Relaxed structures from a DFT study of S substituting for Ti at the coincidence interface of C54 TiSi2(001) with Ti-terminated TiN(111)

They can include metastable forms and reference structures, such as a clean host or a free molecule. Learned potentials proposed many of the starting structures, and made any amorphous part.

A periodic cell (N57SSi84Ti117), relaxed in r2SCAN with the first 59 atoms held:
259
Lattice="11.873 4.1324 0 2.3153 12.3972 0 -0.4881 -0.3071 22.7451" pbc="T T T"
N 1.489 0.721 18.71
N 5.993 2.881 18.668
N 3.136 3.07 18.7
N 7.623 5.269 18.695
N 4.684 5.479 18.718
N 9.222 7.666 18.739
N 3.45 8.088 18.72
N 10.833 10.036 18.676
N 7.937 10.29 18.726
N 2.166 10.709 18.737
N 12.441 12.46 18.709
N 9.554 12.662 18.678
N 6.671 12.865 18.701
N 11.152 15.067 18.676
N 10.489 5.062 18.759
N 1.853 5.725 18.753
N 12.097 7.457 18.769
N 6.315 7.886 18.763
N 5.061 10.464 18.775
Ti 6.109 4.567 19.762
Ti 10.93 11.698 19.77
Ti 0.026 -0.016 19.913
Ti 4.564 2.109 19.883
Ti 1.655 2.391 19.912
Ti 8.968 4.285 19.94
Ti 7.717 6.919 19.888
Ti 4.81 7.104 19.927
Ti 12.232 9.164 19.925
Ti 9.324 9.356 19.869
Ti 3.497 9.743 19.923
Ti 8.077 11.992 19.931
Ti 5.141 12.143 19.874
Ti 12.467 14.15 19.894
Ti 9.672 14.332 19.906
Ti 3.227 4.673 19.955
Ti 10.572 6.721 20.025
Ti 1.941 7.447 19.95
Ti 6.492 9.552 20.028
Si 1.203 1.204 22.134
Si 3.486 2.709 22.093
Si 8.522 5.519 22.101
Si 6.182 6.657 22.086
Si 1.659 9.376 22.079
Si 10.833 9.557 22.088
Si 8.543 10.79 22.101
Si 3.856 11.013 22.117
Si 8.488 13.602 22.071
Si 10.798 15.091 22.109
Si 3.765 5.577 22.229
Si 1.316 6.602 22.236
Ti 6.071 3.892 22.257
Ti 1.279 3.96 22.319
Ti 10.782 3.991 22.339
Ti 3.899 8.213 22.34
Ti 8.494 8.15 22.325
Ti 6.212 12.269 22.303
Ti 10.915 12.4 22.256
Si 10.831 6.714 22.496
Si 6.184 9.599 22.482
Ti 5.365 2.193 1.528
Ti 12.505 14.588 1.522
Si 3.017 3.599 1.643
Si 7.801 3.59 1.577
Si 5.304 4.941 1.588
Ti 7.742 6.33 1.599
Si 2.977 9.039 1.632
Ti 10.124 10.458 1.605
Si 3.016 11.833 1.627
Si 12.55 11.846 1.604
Si 5.291 13.21 1.594
Si 10.051 13.191 1.566
Ti 0.652 2.16 1.717
Si 10.074 4.973 1.665
Ti 2.988 6.321 1.685
Si 5.421 7.706 1.706
Si 10.12 7.714 1.725
Si 7.751 9.063 1.713
Si 12.441 9.058 1.673
Ti 5.338 10.482 1.702
Si 7.788 11.808 1.672
Si 5.355 3.555 3.735
Si 10.132 3.551 3.731
Si 7.632 4.904 3.708
Si 10.081 11.864 3.747
Si 12.381 13.197 3.717
Ti 10.017 14.58 3.719
Si 0.542 0.751 3.811
Ti 2.955 2.168 3.777
Si 0.597 3.573 3.791
Si 2.902 4.914 3.789
Ti 5.296 6.287 3.784
Ti 10.061 6.299 3.82
Si 2.95 7.7 3.806
Si 7.705 7.68 3.793
Si 5.267 9.049 3.788
Si 10.012 9.08 3.792
Ti 2.907 10.444 3.78
Ti 7.665 10.456 3.828
Ti 12.425 10.467 3.778
Si 5.33 11.866 3.824
Si 7.602 13.192 3.754
Ti 8.855 4.244 5.805
Si 11.209 13.835 5.837
Si 1.697 2.797 5.887
Si 6.44 2.797 5.883
Ti 4.098 4.165 5.917
Si 6.51 5.536 5.876
Si 1.738 5.607 5.9
Si 11.289 5.594 5.944
Si 4.055 6.934 5.908
Si 8.798 6.955 5.924
Ti 6.449 8.319 5.895
Ti 11.208 8.346 5.886
Ti 1.688 8.385 5.922
Si 4.097 9.716 5.88
Si 8.848 9.727 5.94
Si 11.158 11.123 5.883
Ti 8.814 12.486 5.903
Si 13.5 15.243 5.944
Si 4.171 1.458 5.981
Si 6.394 11.097 5.977
Ti 4.057 12.475 5.954
Si 11.082 15.229 7.773
Ti 1.72 4.179 7.992
Si 8.885 5.577 8.024
Si 6.467 6.852 7.951
Si 1.569 6.965 8.031
Si 11.101 6.977 8.005
Ti 3.983 8.317 8.013
Si 6.414 9.645 8.015
Si 11.11 9.762 7.953
Si 3.964 11.013 7.993
Si 8.731 13.934 8.048
Si 1.768 1.504 8.082
Si 4.059 2.773 8.124
Ti 6.467 4.169 8.106
Si 4.078 5.535 8.06
Ti 8.777 8.329 8.09
Si 8.713 11.089 8.056
Ti 11.076 12.494 8.1
Si 13.405 13.909 8.144
Ti 11.228 4.213 8.184
Ti 6.323 12.428 8.244
Si 5.277 7.399 9.923
Si 12.257 9.044 9.902
Ti 0.38 2.284 10.118
Ti 7.529 5.891 10.138
Ti 2.705 6.135 10.088
Ti 5.059 10.114 10.105
Ti 9.982 10.395 10.137
Ti 11.695 14.869 10.055
Si 7.471 10.94 10.219
Si 4.015 12.509 10.159
Si 2.562 3.58 10.398
Si 4.962 4.896 10.403
Si 10.089 5.046 10.371
Si 9.994 7.775 10.35
Si 7.623 8.509 10.431
Si 2.31 10.711 10.412
Si 12.342 11.89 10.378
Si 10.012 12.928 10.444
Si 6.845 3.322 10.526
Si 3.211 8.454 10.532
S 6.797 13.17 10.684
Ti 0.005 0.03 12.448
Ti 4.851 7.172 12.427
Ti 12.236 9.135 12.387
Ti 4.574 2.215 12.49
Ti 1.658 2.398 12.547
Ti 8.958 4.323 12.524
Ti 3.295 4.796 12.539
Ti 10.621 6.663 12.527
Ti 6.503 9.587 12.52
Ti 8.164 11.982 12.476
Ti 5.297 12.173 12.485
Ti 12.627 14.127 12.517
Ti 6.162 4.582 12.649
Ti 7.761 6.988 12.61
Ti 1.997 7.411 12.552
Ti 9.349 9.303 12.584
Ti 3.61 9.835 12.582
Ti 10.967 11.733 12.588
Ti 9.775 14.368 12.576
N 3.054 1.45 13.665
N 0.151 1.655 13.72
N 4.638 3.847 13.744
N 1.752 4.062 13.686
N 9.128 6.004 13.734
N 6.24 6.27 13.736
N 3.374 6.461 13.723
N 10.753 8.38 13.691
N 4.992 8.841 13.708
N 2.114 9.066 13.742
N 12.362 10.781 13.704
N 9.478 10.991 13.737
N 6.628 11.243 13.701
N 3.722 11.492 13.687
N 11.12 13.399 13.74
N 8.223 13.644 13.698
N 12.719 15.801 13.688
N 7.52 3.617 13.775
N 7.848 8.632 13.78
Ti 1.527 0.719 14.925
Ti 3.132 3.106 14.94
Ti 10.508 5.058 14.943
Ti 4.743 5.52 14.95
Ti 1.853 5.703 14.92
Ti 12.123 7.461 14.922
Ti 3.488 8.119 14.948
Ti 10.868 10.052 14.929
Ti 7.97 10.293 14.95
Ti 5.099 10.524 14.935
Ti 2.225 10.74 14.944
Ti 9.587 12.676 14.936
Ti 6.714 12.907 14.919
Ti 6.012 2.9 14.955
Ti 7.637 5.286 14.969
Ti 9.244 7.673 14.975
Ti 6.348 7.901 14.959
Ti 12.478 12.465 14.952
Ti 11.211 15.07 14.951
N 0.016 -0.001 16.221
N 4.498 2.157 16.209
N 1.62 2.383 16.215
N 9.011 4.346 16.224
N 6.111 4.563 16.215
N 3.227 4.775 16.21
N 10.624 6.723 16.225
N 7.737 6.955 16.236
N 4.843 7.175 16.232
N 1.975 7.382 16.212
N 12.234 9.115 16.212
N 9.346 9.329 16.224
N 6.462 9.557 16.233
N 3.591 9.781 16.223
N 10.964 11.724 16.203
N 8.073 11.95 16.212
N 5.205 12.168 16.208
N 12.593 14.132 16.214
N 9.698 14.336 16.21
Ti 2.989 1.428 17.486
Ti 0.122 1.659 17.515
Ti 7.5 3.614 17.471
Ti 4.596 3.827 17.473
Ti 1.73 4.049 17.509
Ti 9.114 6 17.52
Ti 6.213 6.226 17.485
Ti 3.343 6.429 17.506
Ti 10.734 8.386 17.507
Ti 7.824 8.605 17.528
Ti 4.957 8.837 17.532
Ti 2.066 9.049 17.498
Ti 12.344 10.779 17.478
Ti 9.448 10.986 17.467
Ti 6.568 11.21 17.511
Ti 3.69 11.442 17.494
Ti 11.072 13.399 17.471
Ti 8.192 13.608 17.477
Ti 12.694 15.794 17.508

A periodic cell (N57SSi84Ti117), relaxed in r2SCAN with the first 59 atoms held:
259
Lattice="11.873 4.1324 0 2.3153 12.3972 0 -0.4881 -0.3071 22.7451" pbc="T T T"
N 1.489 0.721 18.71
N 5.993 2.881 18.668
N 3.136 3.07 18.7
N 7.623 5.269 18.695
N 4.684 5.479 18.718
N 9.222 7.666 18.739
N 3.45 8.088 18.72
N 10.833 10.036 18.676
N 7.937 10.29 18.726
N 2.166 10.709 18.737
N 12.441 12.46 18.709
N 9.554 12.662 18.678
N 6.671 12.865 18.701
N 11.152 15.067 18.676
N 10.489 5.062 18.759
N 1.853 5.725 18.753
N 12.097 7.457 18.769
N 6.315 7.886 18.763
N 5.061 10.464 18.775
Ti 6.109 4.567 19.762
Ti 10.93 11.698 19.77
Ti 0.026 -0.016 19.913
Ti 4.564 2.109 19.883
Ti 1.655 2.391 19.912
Ti 8.968 4.285 19.94
Ti 7.717 6.919 19.888
Ti 4.81 7.104 19.927
Ti 12.232 9.164 19.925
Ti 9.324 9.356 19.869
Ti 3.497 9.743 19.923
Ti 8.077 11.992 19.931
Ti 5.141 12.143 19.874
Ti 12.467 14.15 19.894
Ti 9.672 14.332 19.906
Ti 3.227 4.673 19.955
Ti 10.572 6.721 20.025
Ti 1.941 7.447 19.95
Ti 6.492 9.552 20.028
Si 1.203 1.204 22.134
Si 3.486 2.709 22.093
Si 8.522 5.519 22.101
Si 6.182 6.657 22.086
Si 1.659 9.376 22.079
Si 10.833 9.557 22.088
Si 8.543 10.79 22.101
Si 3.856 11.013 22.117
Si 8.488 13.602 22.071
Si 10.798 15.091 22.109
Si 3.765 5.577 22.229
Si 1.316 6.602 22.236
Ti 6.071 3.892 22.257
Ti 1.279 3.96 22.319
Ti 10.782 3.991 22.339
Ti 3.899 8.213 22.34
Ti 8.494 8.15 22.325
Ti 6.212 12.269 22.303
Ti 10.915 12.4 22.256
Si 10.831 6.714 22.496
Si 6.184 9.599 22.482
Ti 5.409 2.237 1.521
Ti 12.545 14.63 1.525
Si 3.065 3.645 1.628
Si 7.846 3.64 1.581
Si 5.353 4.984 1.602
Ti 7.789 6.363 1.611
Si 3.022 9.081 1.636
Ti 10.169 10.495 1.594
Si 7.831 11.845 1.647
Si 3.054 11.871 1.623
Si 12.594 11.888 1.594
Si 5.338 13.247 1.596
Si 10.099 13.237 1.567
Ti 0.696 2.199 1.716
Si 10.116 5.006 1.685
Ti 3.034 6.362 1.681
Si 5.471 7.747 1.706
Si 10.158 7.747 1.721
Si 7.792 9.094 1.712
Si 12.488 9.098 1.676
Ti 5.379 10.516 1.704
Si 5.467 3.607 3.73
Si 10.189 11.905 3.719
Si 7.701 13.248 3.72
Si 12.483 13.252 3.719
Ti 10.122 14.627 3.721
Si 0.64 0.799 3.824
Ti 3.049 2.227 3.755
Si 0.704 3.616 3.786
Si 10.232 3.602 3.76
Si 7.744 4.946 3.764
Si 3.014 4.965 3.789
Ti 5.411 6.334 3.799
Ti 10.166 6.343 3.832
Si 3.07 7.75 3.792
Si 7.806 7.723 3.804
Si 5.368 9.096 3.809
Si 10.135 9.128 3.769
Ti 3.019 10.492 3.78
Ti 7.771 10.5 3.798
Ti 12.539 10.514 3.765
Si 5.42 11.919 3.804
Ti 8.951 12.558 5.837
Si 11.366 13.95 5.85
Si 4.297 1.56 5.874
Si 1.818 2.866 5.887
Si 6.598 2.892 5.892
Ti 4.237 4.269 5.907
Ti 8.994 4.273 5.905
Si 6.653 5.647 5.922
Si 1.868 5.669 5.894
Si 4.169 7.031 5.922
Si 8.925 7.015 5.938
Ti 1.82 8.431 5.884
Ti 6.578 8.397 5.927
Ti 11.334 8.406 5.865
Si 4.209 9.809 5.937
Si 8.979 9.754 5.876
Si 6.527 11.148 5.904
Si 11.298 11.19 5.854
Si 11.396 5.64 5.968
Ti 4.183 12.534 5.963
Si 13.642 15.274 5.963
Si 11.312 9.822 7.925
Si 8.966 11.129 7.896
Ti 1.883 4.246 7.999
Si 1.794 7.04 8.021
Si 11.296 7.077 7.988
Si 6.61 9.811 8.035
Ti 11.311 12.528 8.039
Ti 6.537 12.564 7.987
Si 9.017 13.902 7.982
Si 11.291 15.16 7.971
Si 1.887 1.572 8.072
Si 4.209 2.874 8.075
Ti 6.64 4.257 8.118
Si 4.265 5.662 8.055
Si 9.014 5.666 8.07
Si 6.521 6.997 8.068
Ti 4.186 8.419 8.079
Ti 8.946 8.415 8.082
Si 1.788 9.786 8.069
Si 4.077 11.118 8.11
Ti 11.377 4.258 8.236
Si 12.441 9.175 9.907
Si 7.911 11.805 9.873
Ti 5.602 2.201 10.087
Ti 0.555 2.442 10.116
Ti 2.912 6.198 10.096
Ti 10.144 10.496 10.08
Ti 7.788 6.262 10.151
Si 5.618 7.843 10.197
Ti 5.417 10.504 10.161
Si 3.003 3.449 10.336
Si 5.209 5.017 10.341
Si 10.179 5.396 10.318
Si 12.508 11.86 10.303
Si 3.716 12.434 10.315
Si 7.522 3.744 10.444
Si 10.116 7.967 10.371
Si 7.831 9.126 10.37
Si 10.095 13.066 10.39
Si 3.292 8.683 10.464
Si 6.008 13.127 10.5
S 12.958 15.551 10.611
Ti 12.17 9.12 12.388
Ti 8.074 11.97 12.383
Ti -0.025 0.037 12.531
Ti 4.456 2.152 12.548
Ti 1.652 2.362 12.549
Ti 9.008 4.35 12.479
Ti 3.286 4.777 12.527
Ti 10.588 6.704 12.526
Ti 4.827 7.106 12.484
Ti 1.994 7.423 12.502
Ti 10.95 11.76 12.537
Ti 12.553 14.123 12.477
Ti 9.685 14.385 12.518
Ti 6.177 4.538 12.62
Ti 9.336 9.327 12.582
Ti 6.439 9.514 12.553
Ti 3.589 9.821 12.622
Ti 5.154 12.13 12.611
Ti 7.722 6.992 12.657
N 0.118 1.669 13.738
N 4.618 3.826 13.723
N 1.729 4.06 13.657
N 9.107 6.01 13.747
N 6.221 6.229 13.736
N 3.34 6.44 13.723
N 10.73 8.388 13.718
N 4.945 8.807 13.723
N 2.069 9.064 13.712
N 12.347 10.783 13.657
N 9.442 11.013 13.693
N 6.582 11.208 13.706
N 11.069 13.415 13.711
N 8.182 13.612 13.692
N 12.685 15.783 13.722
N 2.996 1.422 13.752
N 7.524 3.612 13.756
N 7.833 8.637 13.774
N 3.656 11.464 13.767
Ti 5.984 2.887 14.938
Ti 3.11 3.105 14.949
Ti 4.731 5.497 14.945
Ti 1.831 5.707 14.902
Ti 12.107 7.466 14.925
Ti 10.851 10.068 14.912
Ti 7.947 10.284 14.942
Ti 12.46 12.457 14.919
Ti 9.56 12.669 14.904
Ti 6.688 12.875 14.932
Ti 11.183 15.063 14.935
Ti 1.491 0.704 14.967
Ti 10.479 5.062 14.953
Ti 7.613 5.281 14.966
Ti 9.225 7.687 14.977
Ti 6.324 7.888 14.977
Ti 3.456 8.099 14.955
Ti 5.065 10.493 14.969
Ti 2.192 10.708 14.961
N -0.011 -0.009 16.238
N 4.486 2.151 16.206
N 1.604 2.386 16.226
N 8.996 4.338 16.223
N 6.1 4.552 16.212
N 3.211 4.772 16.21
N 10.611 6.725 16.228
N 7.726 6.949 16.239
N 4.825 7.164 16.234
N 1.951 7.376 16.209
N 12.219 9.119 16.206
N 9.337 9.335 16.221
N 6.451 9.548 16.242
N 3.568 9.765 16.238
N 10.947 11.726 16.192
N 8.064 11.945 16.208
N 5.189 12.158 16.232
N 12.564 14.122 16.213
N 9.683 14.33 16.196
Ti 2.984 1.429 17.492
Ti 0.113 1.662 17.527
Ti 7.495 3.61 17.465
Ti 4.592 3.826 17.475
Ti 1.722 4.05 17.514
Ti 9.107 5.998 17.521
Ti 6.206 6.222 17.489
Ti 3.336 6.425 17.504
Ti 10.728 8.388 17.504
Ti 7.82 8.604 17.53
Ti 4.95 8.832 17.539
Ti 2.055 9.044 17.496
Ti 12.335 10.779 17.473
Ti 9.442 10.986 17.462
Ti 6.565 11.207 17.516
Ti 3.68 11.437 17.506
Ti 11.064 13.394 17.465
Ti 8.189 13.607 17.474
Ti 12.685 15.791 17.512

A periodic cell (N57SSi84Ti117), relaxed in r2SCAN with the first 59 atoms held:
259
Lattice="11.873 4.1324 0 2.3153 12.3972 0 -0.4881 -0.3071 22.7451" pbc="T T T"
N 1.489 0.721 18.71
N 5.993 2.881 18.668
N 3.136 3.07 18.7
N 7.623 5.269 18.695
N 4.684 5.479 18.718
N 9.222 7.666 18.739
N 3.45 8.088 18.72
N 10.833 10.036 18.676
N 7.937 10.29 18.726
N 2.166 10.709 18.737
N 12.441 12.46 18.709
N 9.554 12.662 18.678
N 6.671 12.865 18.701
N 11.152 15.067 18.676
N 10.489 5.062 18.759
N 1.853 5.725 18.753
N 12.097 7.457 18.769
N 6.315 7.886 18.763
N 5.061 10.464 18.775
Ti 6.109 4.567 19.762
Ti 10.93 11.698 19.77
Ti 0.026 -0.016 19.913
Ti 4.564 2.109 19.883
Ti 1.655 2.391 19.912
Ti 8.968 4.285 19.94
Ti 7.717 6.919 19.888
Ti 4.81 7.104 19.927
Ti 12.232 9.164 19.925
Ti 9.324 9.356 19.869
Ti 3.497 9.743 19.923
Ti 8.077 11.992 19.931
Ti 5.141 12.143 19.874
Ti 12.467 14.15 19.894
Ti 9.672 14.332 19.906
Ti 3.227 4.673 19.955
Ti 10.572 6.721 20.025
Ti 1.941 7.447 19.95
Ti 6.492 9.552 20.028
Si 1.203 1.204 22.134
Si 3.486 2.709 22.093
Si 8.522 5.519 22.101
Si 6.182 6.657 22.086
Si 1.659 9.376 22.079
Si 10.833 9.557 22.088
Si 8.543 10.79 22.101
Si 3.856 11.013 22.117
Si 8.488 13.602 22.071
Si 10.798 15.091 22.109
Si 3.765 5.577 22.229
Si 1.316 6.602 22.236
Ti 6.071 3.892 22.257
Ti 1.279 3.96 22.319
Ti 10.782 3.991 22.339
Ti 3.899 8.213 22.34
Ti 8.494 8.15 22.325
Ti 6.212 12.269 22.303
Ti 10.915 12.4 22.256
Si 10.831 6.714 22.496
Si 6.184 9.599 22.482
Ti 5.433 2.284 1.523
Ti 12.569 14.675 1.528
Si 3.093 3.697 1.627
Si 7.874 3.682 1.59
Si 5.38 5.026 1.606
Ti 7.817 6.406 1.615
Si 3.045 9.131 1.639
Ti 10.196 10.544 1.598
Si 3.077 11.918 1.624
Si 7.859 11.898 1.645
Si 12.622 11.937 1.597
Si 5.362 13.296 1.593
Si 10.127 13.288 1.581
Ti 0.721 2.255 1.718
Si 10.141 5.051 1.681
Ti 3.065 6.411 1.684
Si 5.492 7.794 1.704
Si 10.187 7.805 1.716
Si 7.822 9.148 1.711
Si 12.515 9.152 1.685
Ti 5.407 10.566 1.7
Si 5.505 3.666 3.74
Si 10.238 11.964 3.73
Si 7.747 13.313 3.719
Si 12.516 13.315 3.735
Si 0.671 0.861 3.815
Ti 3.078 2.287 3.752
Si 0.743 3.687 3.796
Si 10.265 3.665 3.758
Si 3.05 5.019 3.794
Si 7.781 5.008 3.788
Ti 5.455 6.388 3.796
Ti 10.209 6.407 3.814
Si 3.11 7.807 3.793
Si 7.846 7.787 3.797
Si 5.418 9.155 3.804
Si 10.179 9.185 3.781
Ti 3.056 10.549 3.786
Ti 7.821 10.561 3.794
Ti 12.58 10.576 3.777
Si 5.462 11.972 3.793
Ti 10.166 14.689 3.754
Ti 9.001 12.65 5.839
Si 4.345 1.655 5.854
Si 1.869 2.954 5.901
Si 6.641 3.008 5.927
Ti 4.298 4.377 5.925
Ti 9.044 4.378 5.921
Si 1.936 5.772 5.897
Si 11.444 5.756 5.948
Si 4.252 7.111 5.918
Si 8.973 7.109 5.915
Ti 1.885 8.525 5.894
Ti 6.639 8.483 5.923
Ti 11.387 8.498 5.895
Si 4.294 9.892 5.916
Si 9.039 9.865 5.889
Si 6.596 11.242 5.894
Si 11.351 11.277 5.879
Ti 4.244 12.639 5.93
Si 11.416 14.033 5.895
Si 13.696 15.398 5.927
Si 6.709 5.77 5.976
Si 9.031 11.251 7.933
Si 4.251 2.966 8.039
Ti 1.945 4.359 7.997
Si 9.052 5.888 8.013
Si 1.86 7.132 8.011
Si 11.333 7.144 8.043
Ti 4.305 8.5 8.044
Si 6.682 9.895 8.031
Si 11.431 9.922 7.966
Ti 6.589 12.673 7.966
Si 9.05 13.996 7.967
Si 1.947 1.628 8.094
Ti 11.392 4.39 8.14
Si 4.377 5.795 8.079
Si 6.691 7.141 8.142
Ti 9.053 8.545 8.076
Si 1.951 9.898 8.055
Si 4.209 11.247 8.062
Ti 11.393 12.644 8.076
Si 11.35 15.372 8.066
Ti 6.656 4.376 8.219
Si 7.86 11.931 9.897
Si 12.565 9.196 9.966
Ti 5.565 2.196 10.094
Ti 0.597 2.36 10.129
Ti 3.034 6.428 10.127
Ti 10.213 10.548 10.09
Ti 5.51 10.672 10.116
Si 3.025 9.088 10.15
Ti 12.63 14.791 10.165
Si 7.902 3.192 10.282
Si 4.902 4.716 10.337
Si 5.395 8.097 10.336
Si 7.829 9.319 10.334
Si 3.247 11.918 10.345
Si 5.561 13.349 10.316
Si 2.84 3.5 10.366
Si 10.297 7.996 10.394
Si 12.513 12.039 10.362
Si 10.124 13.054 10.381
Si 10.523 4.94 10.477
S 7.489 5.455 10.662
Ti 12.159 9.08 12.422
Ti 8.085 11.909 12.387
Ti 4.446 2.151 12.532
Ti 8.971 4.306 12.478
Ti 6.177 4.5 12.547
Ti 10.631 6.673 12.541
Ti 7.735 6.937 12.488
Ti 1.964 7.4 12.532
Ti 9.332 9.285 12.545
Ti 6.423 9.495 12.505
Ti 3.564 9.844 12.473
Ti 5.137 12.139 12.541
Ti 9.676 14.331 12.527
Ti -0.065 -0.006 12.626
Ti 1.661 2.374 12.567
Ti 3.27 4.781 12.554
Ti 4.8 7.113 12.567
Ti 10.941 11.726 12.562
Ti 12.548 14.074 12.671
N 2.987 1.408 13.745
N 7.501 3.584 13.749
N 4.61 3.815 13.717
N 1.725 4.048 13.692
N 9.095 5.991 13.699
N 6.234 6.207 13.681
N 3.323 6.43 13.749
N 10.72 8.363 13.719
N 7.821 8.588 13.723
N 4.935 8.803 13.701
N 2.102 9.039 13.718
N 12.339 10.757 13.685
N 9.434 10.978 13.695
N 6.562 11.195 13.671
N 8.162 13.585 13.689
N 0.125 1.652 13.756
N 3.666 11.437 13.754
N 11.035 13.38 13.75
N 12.66 15.767 13.764
Ti 5.973 2.869 14.924
Ti 7.6 5.28 14.932
Ti 4.731 5.486 14.945
Ti 1.839 5.697 14.928
Ti 12.101 7.444 14.943
Ti 9.214 7.664 14.942
Ti 6.332 7.863 14.948
Ti 10.84 10.043 14.916
Ti 7.934 10.265 14.919
Ti 5.06 10.467 14.931
Ti 9.552 12.649 14.919
Ti 6.676 12.856 14.913
Ti 1.488 0.701 14.967
Ti 3.106 3.085 14.956
Ti 10.471 5.05 14.965
Ti 3.442 8.101 14.95
Ti 2.193 10.688 14.978
Ti 12.448 12.433 14.954
Ti 11.17 15.05 14.966
N -0.016 -0.015 16.239
N 4.485 2.138 16.201
N 1.604 2.375 16.235
N 8.983 4.335 16.222
N 6.103 4.543 16.202
N 3.215 4.764 16.213
N 10.602 6.718 16.229
N 7.723 6.936 16.222
N 4.831 7.155 16.225
N 1.955 7.368 16.224
N 12.212 9.111 16.216
N 9.326 9.317 16.207
N 6.445 9.535 16.221
N 3.573 9.76 16.239
N 10.936 11.709 16.204
N 8.049 11.922 16.202
N 5.186 12.141 16.221
N 12.56 14.113 16.229
N 9.669 14.318 16.203
Ti 2.985 1.425 17.491
Ti 0.112 1.658 17.531
Ti 7.489 3.606 17.465
Ti 4.592 3.825 17.472
Ti 1.722 4.044 17.517
Ti 9.101 5.997 17.513
Ti 6.209 6.218 17.482
Ti 3.339 6.422 17.508
Ti 10.72 8.383 17.507
Ti 7.817 8.596 17.515
Ti 4.953 8.827 17.53
Ti 2.057 9.039 17.503
Ti 12.331 10.776 17.478
Ti 9.437 10.977 17.46
Ti 6.562 11.2 17.511
Ti 3.682 11.432 17.5
Ti 11.059 13.39 17.474
Ti 8.182 13.598 17.471
Ti 12.683 15.789 17.52
